Relaxed structures: I-42d MgGeP2(110) on P4/nmm LaSF(001)

3 cells of MgGeP2(110) on 8 of LaSF(001), with [1-10] along [100]; the film is strained by +1.7% and −0.6% in the plane and −0.6% along its normal. The learned potential PET-MAD placed the film on the substrate, for up to three pairs of terminations. DFT then relaxed up to 6 Å on each side of the interface, with the rest of the substrate held and the rest of the film rigid, and the same atoms of each slab alone.

The interface (48 F, 27 Ge, 48 La, 27 Mg, 54 P and 48 S atoms), relaxed in r2SCAN+rVV10:
252
Lattice="-8.0772 0 0 -4.0386 -16.1543 0 0 0 51.2" pbc="T T F"
S -10.094 -12.114 6.783
S -6.056 -12.114 6.783
S -10.094 -8.076 6.783
S -6.056 -8.076 6.783
S -6.056 -4.037 6.783
S -2.017 -4.037 6.783
S -6.056 0.001 6.783
S -2.017 0.001 6.783
La -8.073 -14.14 7.678
La -4.034 -14.14 7.678
La -8.073 -10.101 7.678
La -4.034 -10.101 7.678
La -8.073 -6.063 7.678
La -4.034 -6.063 7.678
La -8.073 -2.024 7.678
La -4.034 -2.024 7.678
F -10.094 -14.139 9.293
F -6.055 -14.139 9.293
F -8.072 -12.12 9.295
F -4.033 -12.12 9.295
F -10.094 -10.1 9.293
F -6.055 -10.1 9.293
F -8.072 -8.082 9.295
F -4.033 -8.082 9.295
F -6.055 -6.061 9.293
F -2.017 -6.061 9.293
F -8.072 -4.043 9.295
F -4.033 -4.043 9.295
F -6.055 -2.023 9.293
F -2.017 -2.023 9.293
F -8.072 -0.005 9.295
F -4.033 -0.005 9.295
La -10.094 -12.117 10.899
La -6.056 -12.117 10.899
La -10.094 -8.079 10.899
La -6.056 -8.079 10.899
La -6.056 -4.04 10.899
La -2.017 -4.04 10.899
La -6.056 -0.002 10.899
La -2.017 -0.002 10.899
S -8.077 -14.135 11.723
S -4.039 -14.135 11.723
S -8.077 -10.097 11.723
S -4.039 -10.097 11.723
S -8.077 -6.058 11.723
S -4.039 -6.058 11.723
S -8.077 -2.019 11.723
S -4.039 -2.019 11.723
S -10.097 -12.116 13.828
S -6.058 -12.116 13.828
S -6.058 -8.077 13.828
S -2.019 -8.077 13.828
S -6.058 -4.039 13.828
S -2.019 -4.039 13.828
S -6.058 0 13.828
S -2.019 0 13.828
La -8.077 -14.135 14.651
La -4.039 -14.135 14.651
La -8.077 -10.097 14.651
La -4.039 -10.097 14.651
La -8.077 -6.058 14.651
La -4.039 -6.058 14.651
La -8.077 -2.019 14.651
La -4.039 -2.019 14.651
F -10.097 -14.135 16.242
F -6.058 -14.135 16.242
F -8.077 -12.116 16.242
F -4.039 -12.116 16.242
F -10.097 -10.097 16.242
F -6.058 -10.097 16.242
F -8.077 -8.077 16.242
F -4.039 -8.077 16.242
F -6.058 -6.058 16.242
F -2.019 -6.058 16.242
F -8.077 -4.039 16.242
F -4.039 -4.039 16.242
F -6.058 -2.019 16.242
F -2.019 -2.019 16.242
F -4.039 0 16.242
F 0 0 16.242
La -10.097 -12.116 17.833
La -6.058 -12.116 17.833
La -6.058 -8.077 17.833
La -2.019 -8.077 17.833
La -6.058 -4.039 17.833
La -2.019 -4.039 17.833
La -6.058 0 17.833
La -2.019 0 17.833
S -8.077 -14.135 18.655
S -4.039 -14.135 18.655
S -8.077 -10.097 18.655
S -4.039 -10.097 18.655
S -8.077 -6.058 18.655
S -4.039 -6.058 18.655
S -8.077 -2.019 18.655
S -4.039 -2.019 18.655
S -10.097 -12.116 20.761
S -6.058 -12.116 20.761
S -6.058 -8.077 20.761
S -2.019 -8.077 20.761
S -6.058 -4.039 20.761
S -2.019 -4.039 20.761
S -6.058 0 20.761
S -2.019 0 20.761
La -8.079 -10.112 21.528
La -4.036 -10.124 21.548
La -8.076 -6.033 21.532
La -4.041 -6.031 21.548
La -4.044 -14.145 21.632
La -8.077 -2.029 21.639
La -4.038 -2.027 21.613
La -8.07 -14.142 21.664
F -8.079 -8.109 23.025
F -4.04 -8.118 22.984
F -6.075 -6.026 23.035
F -2.004 -6.017 23.048
F -10.069 -10.136 23.134
F -8.069 -4.029 23.145
F -8.086 -12.069 23.248
F -6.083 -10.135 23.153
F -4.046 -3.993 23.181
F -6.021 -14.157 23.259
F -10.131 -14.132 23.269
F -4.03 -12.14 23.277
F -6.025 -2.021 23.258
F -2.05 -1.997 23.271
F -4.023 -0.073 23.342
F -0.015 -0.002 23.337
La -6.053 -8.014 24.522
La -2.031 -7.994 24.525
La -6.054 -4.174 24.807
La -2.018 -4.157 24.802
La -10.089 -12.026 24.851
La -6.067 -12.008 24.874
La -6.061 -0.06 24.89
La -2.014 -0.082 24.94
S -4.072 -6.22 25.357
S -3.989 -9.898 25.477
S -8.043 -6.184 25.465
S -8.053 -14.038 25.619
S -8.134 -9.845 25.558
S -8.07 -2.165 25.7
S -4.072 -14.007 25.844
S -4.049 -2.224 25.962
P -2.036 -4.841 27.655
P -10.128 -16.108 27.786
P -6.113 -11.178 27.811
P -5.936 -4.78 27.889
Mg -8.093 -3.357 27.927
P -5.915 -15.966 28.013
Mg -8.109 -14.595 28.021
P -9.945 -10.993 27.969
Ge -7.918 -9.853 27.99
Mg -4.087 -9.708 28.003
Ge -3.88 -14.843 28.105
Ge -3.898 -3.666 28.091
P -7.954 -7.907 29.393
Ge -6.053 -6.46 29.603
Mg -1.981 -6.426 29.625
P -3.898 -13.326 29.847
P -4.122 -7.851 29.805
P -3.912 -2.334 29.932
Ge -10.082 -12.009 30.019
Ge -2.001 -1.069 29.977
Mg -6.028 -1.042 29.986
P -8.17 -13.288 30.143
Mg -6.018 -12.022 30.102
P -8.157 -2.328 30.165
P -6.195 -5.265 31.67
P -10.186 -10.486 31.791
Mg -8.062 -9.054 31.77
Ge -4.025 -9.129 31.843
P -6.16 -15.899 31.861
Mg -4.043 -3.9 31.934
Ge -8.065 -3.849 31.914
Ge -8.061 -14.618 31.992
Mg -4.027 -14.626 31.983
P -5.941 -10.466 32.05
P -1.874 -5.245 31.957
P -9.964 -15.9 32.105
P -7.946 -13.233 33.814
P -3.907 -7.848 33.814
P -7.946 -2.463 33.814
Mg -10.087 -11.891 33.935
Ge -6.045 -11.89 33.934
Mg -6.048 -6.506 33.935
Ge -2.007 -6.505 33.934
Ge -6.045 -1.121 33.934
Mg -2.01 -1.121 33.935
P -4.149 -13.237 34.056
P -8.188 -7.852 34.056
P -4.149 -2.467 34.056
P -10.209 -15.93 35.833
P -6.17 -10.545 35.833
P -2.131 -5.16 35.833
Mg -8.069 -14.581 35.954
Ge -4.028 -14.583 35.954
Ge -8.067 -9.198 35.954
Mg -4.031 -9.196 35.954
Mg -8.069 -3.811 35.954
Ge -4.028 -3.814 35.954
P -5.929 -15.925 36.074
P -9.967 -10.541 36.074
P -5.929 -5.156 36.074
P -3.907 -13.233 37.852
P -7.946 -7.848 37.852
P -3.907 -2.463 37.852
Ge -10.084 -11.89 37.972
Mg -6.048 -11.891 37.973
Ge -6.045 -6.505 37.972
Mg -2.01 -6.506 37.973
Mg -6.048 -1.121 37.973
Ge -2.007 -1.121 37.972
P -8.188 -13.237 38.094
P -4.149 -7.852 38.094
P -8.188 -2.467 38.094
P -6.169 -15.949 39.904
P -10.208 -10.565 39.904
P -6.169 -5.18 39.904
Ge -8.074 -14.601 39.975
Mg -4.023 -14.575 39.985
Mg -8.062 -9.19 39.985
Ge -4.036 -9.217 39.975
Ge -8.074 -3.832 39.975
Mg -4.023 -3.806 39.985
P -9.975 -15.95 40.124
P -5.936 -10.565 40.124
P -1.897 -5.18 40.124
P -7.966 -13.235 41.861
P -3.928 -7.851 41.861
P -7.966 -2.466 41.861
Ge -6.044 -11.919 42.039
Ge -2.005 -6.535 42.039
Ge -6.044 -1.15 42.039
Mg -10.079 -11.87 42.125
Mg -6.04 -6.485 42.125
Mg -2.001 -1.1 42.125
P -4.119 -13.241 42.175
P -8.157 -7.856 42.175
P -4.119 -2.471 42.175
Ge -4.206 -15.038 43.598
Ge -8.245 -9.654 43.598
Ge -4.206 -4.269 43.598
Mg -8.044 -14.899 43.733
Mg -4.005 -9.514 43.733
Mg -8.044 -4.129 43.733
P -10.288 -16.122 44.041
P -6.25 -10.737 44.041
P -2.211 -5.353 44.041
P -5.949 -16.082 44.414
P -9.988 -10.697 44.414
P -5.949 -5.312 44.414

The strained slab of I-42d MgGeP2(110) alone (27 Ge, 27 Mg and 54 P atoms), relaxed in r2SCAN+rVV10:
108
Lattice="-8.0772 0 0 -4.0386 -16.1543 0 0 0 30.24" pbc="T T F"
P -10.183 -16.102 6.659
P -6.144 -10.717 6.659
P -2.106 -5.332 6.659
P -5.838 -16.139 7.035
P -9.877 -10.754 7.036
P -5.838 -5.37 7.036
Mg -8.073 -14.898 7.327
Mg -4.035 -9.513 7.327
Mg -8.073 -4.128 7.327
Ge -3.84 -15.042 7.469
Ge -7.879 -9.657 7.469
Ge -3.84 -4.273 7.469
P -3.944 -13.241 8.886
P -7.981 -7.856 8.886
P -3.943 -2.472 8.886
Ge -10.082 -11.928 9.032
Mg -6.079 -11.866 8.955
Ge -6.043 -6.543 9.032
Mg -2.04 -6.482 8.956
Ge -2.004 -1.158 9.032
Mg -6.079 -1.097 8.956
P -8.17 -13.258 9.212
P -4.131 -7.873 9.212
P -8.17 -2.488 9.212
P -6.16 -15.971 10.958
P -10.199 -10.586 10.957
P -6.16 -5.201 10.958
Ge -8.055 -14.616 11.1
Mg -4.039 -14.589 11.078
Mg -8.077 -9.205 11.078
Ge -4.016 -9.231 11.1
Ge -8.055 -3.846 11.1
Mg -4.038 -3.82 11.078
P -9.964 -15.961 11.171
P -5.925 -10.576 11.171
P -1.886 -5.191 11.171
P -7.951 -13.249 12.98
P -3.912 -7.864 12.98
P -7.951 -2.479 12.98
Mg -10.092 -11.906 13.102
Ge -6.05 -11.906 13.1
Mg -6.053 -6.522 13.102
Ge -2.012 -6.521 13.1
Ge -6.05 -1.136 13.1
Mg -2.015 -1.137 13.102
P -4.154 -13.253 13.222
P -8.193 -7.868 13.222
P -4.154 -2.483 13.222
P -10.214 -15.945 14.999
P -6.175 -10.561 14.999
P -2.137 -5.176 14.999
Mg -8.075 -14.596 15.12
Ge -4.033 -14.599 15.12
Ge -8.072 -9.214 15.12
Mg -4.036 -9.211 15.12
Mg -8.075 -3.827 15.12
Ge -4.033 -3.829 15.12
P -5.934 -15.941 15.24
P -9.972 -10.556 15.24
P -5.934 -5.172 15.24
P -3.912 -13.249 17.018
P -7.951 -7.864 17.018
P -3.912 -2.479 17.018
Ge -10.089 -11.906 17.138
Mg -6.053 -11.906 17.139
Ge -6.05 -6.521 17.138
Mg -2.015 -6.522 17.139
Mg -6.053 -1.137 17.139
Ge -2.012 -1.136 17.138
P -8.193 -13.253 17.26
P -4.154 -7.868 17.26
P -8.193 -2.483 17.26
P -6.174 -15.965 19.07
Ge -8.079 -14.617 19.141
P -10.213 -10.58 19.07
Ge -4.041 -9.232 19.141
P -6.174 -5.196 19.07
Ge -8.079 -3.848 19.141
Mg -4.028 -14.591 19.151
Mg -8.067 -9.206 19.151
Mg -4.028 -3.821 19.151
P -9.98 -15.965 19.29
P -5.941 -10.58 19.29
P -1.903 -5.196 19.29
P -7.971 -13.251 21.027
P -3.933 -7.866 21.027
P -7.971 -2.482 21.027
Ge -6.049 -11.935 21.205
Ge -2.011 -6.551 21.205
Ge -6.049 -1.166 21.205
P -4.124 -13.256 21.341
Mg -10.084 -11.885 21.291
P -8.163 -7.871 21.341
Mg -6.045 -6.5 21.291
P -4.124 -2.487 21.341
Mg -2.007 -1.116 21.291
Ge -4.211 -15.054 22.764
Ge -8.25 -9.669 22.764
Ge -4.211 -4.285 22.764
Mg -8.049 -14.915 22.899
Mg -4.01 -9.53 22.899
Mg -8.049 -4.145 22.899
P -10.293 -16.138 23.208
P -6.255 -10.753 23.208
P -2.216 -5.368 23.208
P -5.955 -16.098 23.58
P -9.993 -10.713 23.58
P -5.955 -5.328 23.58
